Relaxed surfaces of KCa2Ni2Ru4P6 (I4/mmm)

Miller indices refer to the conventional cell with roughly a = 4.0 Å, c = 31.3 Å. A slab's termination, or an adsorbate's site, needn't be the most stable one. Unless it was free, the lattice is the bulk crystal's, which may come from another functional.

A (001) slab (4 Ca, 2 K, 4 Ni, 12 P and 8 Ru atoms), relaxed in r2SCAN:
30
Lattice="5.6748 0 0 0 5.6748 0 0 0 31.2261" pbc="T T F"
K 0 0 8.12
P 2.837 0 9.817
P 0 2.837 9.817
Ru 1.424 1.424 10.957
Ru 4.251 1.424 10.957
Ru 1.424 4.251 10.957
Ru 4.251 4.251 10.957
P 0 0 12.089
P 2.837 2.837 12.108
Ca 2.837 0 13.374
Ca 0 2.837 13.373
P 0 0 14.501
P 2.837 2.837 14.509
Ni 1.417 1.419 15.613
Ni 4.258 1.419 15.613
Ni 1.417 4.256 15.613
Ni 4.258 4.256 15.613
P 2.837 0 16.717
P 0 2.837 16.726
Ca 0 0 17.853
Ca 2.837 2.837 17.852
P 2.837 0 19.118
P 0 2.837 19.137
Ru 1.424 1.414 20.269
Ru 4.251 1.414 20.269
Ru 1.424 4.261 20.269
Ru 4.251 4.261 20.269
P 0 0 21.409
P 2.837 2.837 21.409
K 0 2.837 23.106

A (116) slab (10 Ca, 5 K, 10 Ni, 30 P and 20 Ru atoms), relaxed in r2SCAN:
75
Lattice="5.6748 0 0 0 17.8293 0 0 0 27.4843" pbc="T T F"
P 0 11.666 7.834
P 0 6.496 8.223
K 2.837 13.75 8.328
P 0 1.164 8.434
Ca 2.837 7.389 8.428
Ru 1.492 10.209 8.583
Ru 4.183 10.209 8.583
Ca 2.837 2.3 8.88
Ru 1.439 17.355 9.041
Ru 4.236 17.355 9.041
Ni 1.205 4.906 9.184
Ni 4.469 4.906 9.184
P 0 8.561 9.243
P 0 3.131 9.64
P 0 15.65 9.556
P 2.837 10.687 10.356
P 2.837 5.133 10.584
P 2.837 17.601 10.778
Ru 1.415 8.955 11.043
Ru 4.26 8.955 11.043
K 0 12.428 11.144
Ni 1.489 3.48 11.342
Ni 4.185 3.48 11.342
Ca 0 6.221 11.299
Ca 0 0.803 11.384
Ru 1.415 15.867 11.393
Ru 4.259 15.867 11.393
P 2.837 7.321 11.775
P 2.837 1.831 12.02
P 2.837 14.213 12.106
P 0 9.279 12.826
P 0 3.829 13.077
P 0 16.163 13.182
Ru 1.424 7.624 13.579
Ru 4.251 7.624 13.579
Ni 1.349 2.141 13.742
Ni 4.326 2.141 13.742
Ca 2.837 4.831 13.661
K 2.837 11.056 13.742
Ca 2.837 17.281 13.823
Ru 1.424 14.488 13.905
Ru 4.251 14.488 13.905
P 0 5.949 14.302
P 0 0.454 14.407
P 0 12.833 14.658
P 2.837 7.899 15.378
P 2.837 2.451 15.464
P 2.837 14.791 15.709
Ni 1.489 0.803 16.143
Ni 4.185 0.803 16.143
Ca 0 3.48 16.1
Ru 1.415 6.245 16.091
Ru 4.259 6.245 16.091
Ca 0 15.891 16.185
K 0 9.684 16.34
Ru 1.415 13.157 16.441
Ru 4.26 13.157 16.441
P 2.837 4.511 16.707
P 2.837 16.979 16.901
P 2.837 11.425 17.128
P 0 1.152 17.844
P 0 6.462 17.928
P 0 13.551 18.242
Ni 1.205 17.206 18.3
Ni 4.469 17.206 18.3
Ru 1.439 4.758 18.444
Ru 4.236 4.758 18.444
Ca 2.837 1.983 18.605
Ru 1.492 11.903 18.901
Ru 4.183 11.903 18.901
P 0 3.118 19.051
Ca 2.837 14.723 19.057
K 2.837 8.362 19.156
P 0 15.616 19.262
P 0 10.446 19.651

A (103) slab (6 Ca, 3 K, 6 Ni, 18 P and 12 Ru atoms), relaxed in r2SCAN:
45
Lattice="4.0127 0 0 -2.0063 16.7826 0 0 0 28.2647" pbc="T T F"
Ru 2.006 3.23 7.868
P 0 4.267 8.25
P 2.006 1.368 9.134
P 0 6.409 9.111
Ru 0 2.358 9.612
Ni 2.006 7.108 9.799
Ca 0 9.436 10.166
K 2.006 15.367 10.341
Ca 2.006 4.486 10.543
Ru 2.006 11.602 11.145
P 0 12.602 11.278
Ni 0 6.684 11.381
Ru 2.006 1.509 11.46
P 0 2.568 11.905
P 2.006 7.65 11.877
P 2.006 9.907 12.636
P 0 4.838 12.786
Ru 0 10.98 13.008
P 0 16.497 12.952
Ni 2.006 5.856 13.272
Ru 0 0.764 13.351
Ca 0 8.01 14.083
K 2.006 13.904 14.132
Ca 2.006 3.016 14.182
Ru 2.006 10.262 14.913
Ni 0 5.17 14.993
Ru 2.006 0.047 15.257
P 0 11.312 15.313
P 2.006 6.188 15.479
P 0 1.119 15.628
P 0 3.376 16.388
P 2.006 8.458 16.36
Ru 0 9.517 16.805
Ni 2.006 4.342 16.884
P 0 15.207 16.987
Ru 2.006 16.206 17.12
Ca 0 6.54 17.722
K 2.006 12.441 17.923
Ca 2.006 1.59 18.099
Ni 0 3.918 18.466
Ru 2.006 8.668 18.652
P 0 9.658 19.131
P 2.006 4.617 19.153
P 2.006 6.759 20.014
Ru 0 7.796 20.397

A (101) slab (6 Ca, 3 K, 6 Ni, 18 P and 12 Ru atoms), relaxed in r2SCAN:
45
Lattice="4.0127 0 0 -2.0063 15.7941 0 0 0 26.9812" pbc="T T F"
P 2.006 2.006 7.696
Ru 0 2.973 7.988
Ca 2.006 5.364 8.151
P 2.006 8.505 8.652
Ni 0 7.56 8.929
P 2.006 10.806 8.885
Ru 0 11.896 9.074
K 2.006 15.314 9.3
Ru 2.006 2.641 9.921
P 0 3.762 10.113
P 0 6.09 10.495
Ni 2.006 7.174 10.514
Ca 0 9.503 10.828
Ru 2.006 11.831 11.009
P 0 12.929 11.073
P 2.006 1.212 11.766
Ru 0 2.329 11.92
Ca 2.006 4.715 12.27
Ni 0 6.988 12.579
P 2.006 8.118 12.626
P 2.006 10.541 12.928
Ru 0 11.681 13.042
K 2.006 14.775 13.491
Ru 2.006 2.075 13.94
P 0 3.215 14.053
P 0 5.637 14.355
Ni 2.006 6.767 14.403
Ca 0 9.04 14.711
Ru 2.006 11.426 15.061
P 0 12.543 15.215
P 2.006 0.826 15.908
Ru 0 1.924 15.972
Ca 2.006 4.252 16.154
Ni 0 6.581 16.468
P 2.006 7.666 16.487
P 2.006 9.993 16.868
Ru 0 11.114 17.06
K 2.006 14.235 17.681
Ru 2.006 1.859 17.907
P 0 2.949 18.096
Ni 2.006 6.195 18.052
P 0 5.25 18.33
Ca 0 8.391 18.831
Ru 2.006 10.782 18.993
P 0 11.749 19.285

A (105) slab (8 Ca, 4 K, 8 Ni, 24 P and 16 Ru atoms), relaxed in r2SCAN:
60
Lattice="4.0127 0 0 -2.0063 18.6028 0 0 0 29.0306" pbc="T T F"
Ru 2.006 2.873 7.889
Ca 0 10.649 8.279
P 0 3.807 8.459
P 2.006 0.808 8.767
Ni 0 7.71 9.132
P 2.006 8.628 9.233
Ru 0 1.681 9.429
K 2.006 16.487 9.351
Ru 2.006 12.627 9.451
P 0 5.639 9.818
P 0 13.576 9.755
Ni 2.006 6.616 10.292
P 2.006 10.652 10.572
Ca 2.006 3.637 10.758
Ru 2.006 0.52 11.077
Ru 0 11.641 11.145
P 0 1.466 11.719
Ca 0 8.52 11.673
Ni 0 5.499 12.101
P 0 17.065 12.131
P 2.006 6.459 12.62
K 2.006 14.275 12.729
Ru 2.006 18.004 12.756
Ru 2.006 10.569 12.875
P 0 3.485 13.082
P 0 11.522 13.466
Ni 2.006 4.44 13.679
P 2.006 8.528 13.976
Ca 2.006 1.431 14.076
Ru 0 16.891 14.439
Ru 0 9.495 14.592
Ca 0 6.353 14.954
P 2.006 17.858 15.054
Ni 0 3.343 15.351
P 0 14.864 15.564
P 2.006 4.298 15.949
Ru 2.006 15.817 16.156
Ru 2.006 8.382 16.274
K 2.006 12.111 16.302
P 0 1.325 16.41
Ni 2.006 2.285 16.93
P 0 9.321 16.899
P 2.006 6.318 17.311
Ca 0 17.866 17.358
Ru 0 14.745 17.886
Ru 0 7.263 17.954
Ca 0 4.146 18.273
P 2.006 15.735 18.459
Ni 0 1.167 18.738
P 2.006 2.145 19.212
P 0 12.81 19.276
Ru 2.006 6.102 19.602
Ru 2.006 13.759 19.58
K 2.006 9.899 19.68
P 2.006 17.758 19.798
Ni 2.006 0.073 19.899
P 0 6.976 20.264
P 2.006 3.976 20.572
Ca 0 15.737 20.751
Ru 0 4.911 21.142

A (104) slab (12 Ca, 6 K, 12 Ni, 36 P and 24 Ru atoms), relaxed in r2SCAN with the first 34 atoms held:
90
Lattice="4.0127 0 0 0 35.2042 0 0 0 26.1959" pbc="T T F"
Ca 2.006 0.4 11.182
P 2.006 26.982 11.273
Ca 0 5.311 11.443
P 0 13.933 11.351
P 2.006 19.016 11.701
Ru 2.006 14.94 11.868
Ru 2.006 32.543 11.868
P 0 24.042 12.021
Ni 0 2.398 12.205
K 2.006 11.199 12.205
Ni 0 20 12.205
P 0 33.56 12.389
Ru 2.006 7.457 12.543
Ru 2.006 25.059 12.543
P 2.006 3.382 12.709
Ca 0 17.087 12.967
P 0 8.465 13.059
P 2.006 30.62 13.137
Ca 2.006 21.998 13.229
P 0 0.499 13.487
Ru 0 14.026 13.653
Ru 0 31.628 13.653
P 2.006 5.525 13.807
Ni 2.006 1.483 13.991
Ni 2.006 19.085 13.991
K 0 27.886 13.991
P 2.006 15.043 14.174
Ru 0 6.542 14.328
Ru 0 24.145 14.328
P 0 20.069 14.495
P 2.006 25.152 14.845
Ca 2.006 33.774 14.753
P 0 12.103 14.923
Ca 0 3.481 15.014
P 0 15.815 7.767
Ca 0 7.117 7.974
P 2.006 21.074 8.225
Ru 2.006 16.628 8.313
Ru 2.006 34.497 8.406
P 0 25.943 8.459
K 2.006 13.036 8.602
P 0 0.285 8.856
Ni 0 21.629 8.907
Ni 0 4.236 9.042
Ru 2.006 9.223 8.964
Ru 2.006 26.838 9.016
P 2.006 5.17 9.068
P 0 10.198 9.203
Ca 0 18.889 9.157
Ca 2.006 23.86 9.364
P 2.006 32.564 9.54
P 0 2.26 9.958
Ru 0 15.84 10.073
Ru 0 33.507 10.091
P 2.006 7.351 10.244
K 0 29.78 10.269
Ni 2.006 3.283 10.355
Ni 2.006 20.982 10.479
P 2.006 16.874 10.583
Ru 0 8.386 10.734
Ru 0 25.956 10.748
P 0 21.907 11.032
P 2.006 17.178 15.164
Ru 2.006 13.128 15.448
Ru 2.006 30.698 15.462
P 0 22.211 15.613
Ni 0 18.103 15.717
Ni 0 0.598 15.84
K 2.006 9.305 15.927
P 0 31.734 15.952
Ru 2.006 5.578 16.105
Ru 2.006 23.245 16.123
P 2.006 1.62 16.238
P 0 6.521 16.656
Ca 0 15.225 16.832
Ca 2.006 20.196 17.039
P 2.006 28.887 16.993
P 0 33.915 17.128
Ru 0 12.247 17.179
Ru 0 29.862 17.232
Ni 2.006 34.849 17.154
P 2.006 3.596 17.339
Ni 2.006 17.456 17.289
K 0 26.049 17.593
P 2.006 13.142 17.737
Ru 0 4.588 17.79
Ru 0 22.457 17.883
P 0 18.011 17.97
Ca 2.006 31.968 18.222
P 2.006 23.27 18.429

A (102) slab (12 Ca, 6 K, 12 Ni, 36 P and 24 Ru atoms), relaxed in r2SCAN with the first 36 atoms held:
90
Lattice="4.0127 0 0 0 32.3437 0 0 0 28.1509" pbc="T T F"
Ru 2.006 1.086 11.948
Ru 2.006 17.257 11.948
P 2.006 9.498 12.032
P 0 2.193 12.232
Ru 0 10.606 12.316
Ru 0 26.778 12.316
Ca 0 19.594 12.547
P 2.006 27.874 12.596
P 0 4.526 12.829
Ni 2.006 5.597 13.104
K 2.006 13.683 13.104
Ni 2.006 21.769 13.104
P 0 22.84 13.378
P 2.006 31.835 13.611
Ca 0 7.772 13.661
Ru 0 0.588 13.892
Ru 0 16.76 13.892
P 0 25.172 13.975
P 2.006 17.867 14.175
Ru 2.006 10.108 14.259
Ru 2.006 26.28 14.259
Ca 2.006 2.924 14.49
P 0 11.205 14.54
P 2.006 20.2 14.773
Ni 0 5.099 15.047
Ni 0 21.271 15.047
K 0 29.357 15.047
P 2.006 6.17 15.322
P 0 15.165 15.554
Ca 2.006 23.446 15.604
Ru 2.006 0.09 15.835
Ru 2.006 16.262 15.835
P 2.006 8.503 15.919
P 0 1.197 16.119
Ru 0 9.61 16.203
Ru 0 25.782 16.203
P 0 17.396 7.713
Ru 2.006 2.306 8.142
Ru 2.006 18.332 8.106
P 0 3.384 8.381
Ca 0 20.712 8.576
P 0 5.616 8.95
K 2.006 14.747 9.189
Ni 2.006 6.395 9.539
P 0 23.827 9.492
Ca 0 8.769 9.643
Ni 2.006 22.84 9.616
P 2.006 0.637 9.654
Ru 0 1.676 9.991
Ru 0 17.791 9.988
P 0 26.102 10.073
P 2.006 18.879 10.307
Ru 2.006 11.043 10.389
P 0 12.049 10.428
Ru 2.006 27.154 10.438
Ca 2.006 3.897 10.629
P 2.006 21.159 10.948
K 0 30.389 10.988
Ni 0 22.229 11.142
Ni 0 6.169 11.173
P 2.006 7.193 11.525
P 0 16.161 11.65
Ca 2.006 24.491 11.763
Ca 0 18.548 16.388
P 2.006 26.879 16.501
P 0 3.503 16.626
Ni 2.006 4.527 16.977
Ni 2.006 20.811 17.008
K 2.006 12.65 17.162
P 0 21.881 17.203
Ca 0 6.799 17.522
Ru 0 15.886 17.713
P 2.006 30.991 17.723
P 0 24.16 17.844
Ru 0 31.996 17.762
P 2.006 16.938 18.078
Ru 2.006 9.019 18.16
Ru 2.006 25.248 18.163
Ca 2.006 1.927 18.508
P 0 10.059 18.497
Ni 0 20.199 18.535
Ni 0 4.301 18.612
P 2.006 19.212 18.658
K 0 28.292 18.962
P 2.006 5.08 19.201
Ca 2.006 22.328 19.575
P 2.006 7.312 19.769
Ru 0 8.39 20.009
Ru 0 24.708 20.045
P 2.006 25.644 20.438

A (102) slab (12 Ca, 6 K, 12 Ni, 36 P and 24 Ru atoms), relaxed in r2SCAN:
90
Lattice="4.0127 0 0 0 32.3437 0 0 0 28.1509" pbc="T T F"
P 0 17.393 7.743
P 2.006 10.645 8.221
Ru 2.006 18.315 8.152
Ru 0 11.636 8.569
Ca 0 20.661 8.583
P 0 5.854 9.047
K 2.006 14.757 9.057
P 0 23.708 9.457
P 2.006 0.576 9.591
Ni 2.006 6.537 9.598
Ca 0 8.809 9.568
Ni 2.006 22.738 9.622
Ru 0 1.48 9.967
Ru 0 17.751 10.032
P 0 25.962 9.963
Ru 2.006 27.02 10.279
Ca 2.006 3.888 10.361
P 2.006 18.839 10.355
Ru 2.006 11.152 10.45
P 0 12.27 10.741
K 0 30.338 10.88
P 2.006 21.096 11.008
Ni 0 22.167 11.149
Ni 0 6.244 11.257
P 2.006 7.24 11.636
P 0 16.115 11.697
Ca 2.006 24.435 11.738
Ru 2.006 1.045 11.853
Ru 2.006 17.202 11.981
P 0 2.164 12.133
P 2.006 9.553 12.115
Ru 0 26.722 12.194
Ru 0 10.637 12.379
P 2.006 27.804 12.389
Ca 0 19.525 12.607
P 0 4.529 12.771
Ni 2.006 5.573 13.197
K 2.006 13.7 13.198
Ni 2.006 21.737 13.186
P 0 22.852 13.36
P 2.006 31.8 13.534
Ru 0 0.551 13.802
Ca 0 7.823 13.806
P 0 25.212 13.947
Ru 0 16.711 13.957
P 2.006 17.827 14.204
Ru 2.006 26.329 14.194
Ca 2.006 2.873 14.345
Ru 2.006 10.145 14.349
P 0 11.239 14.617
P 2.006 20.187 14.791
Ni 0 5.123 14.954
Ni 0 21.302 14.965
K 0 29.339 14.953
P 2.006 6.167 15.38
Ca 2.006 23.515 15.544
Ru 2.006 0.058 15.772
P 0 15.236 15.762
P 0 1.143 16.036
P 2.006 8.531 16.018
Ru 2.006 16.317 15.957
Ru 0 25.837 16.17
Ru 0 9.65 16.298
Ca 0 18.604 16.413
P 0 3.455 16.515
P 2.006 26.924 16.454
Ni 2.006 4.451 16.894
Ni 2.006 20.872 17.002
P 0 21.944 17.143
K 2.006 12.701 17.271
P 2.006 30.769 17.409
Ru 0 31.888 17.7
Ca 0 6.808 17.79
P 0 24.2 17.796
Ru 0 16.02 17.872
Ru 2.006 25.289 18.119
Ru 2.006 9.216 18.184
P 2.006 17.077 18.188
Ni 0 20.301 18.529
Ca 2.006 1.887 18.583
Ni 0 4.158 18.553
P 0 10.119 18.559
P 2.006 19.332 18.694
P 2.006 4.842 19.104
K 0 28.282 19.093
Ca 2.006 22.378 19.568
Ru 2.006 31.403 19.582
P 0 0.051 19.93
Ru 0 24.725 19.999
P 2.006 25.646 20.407
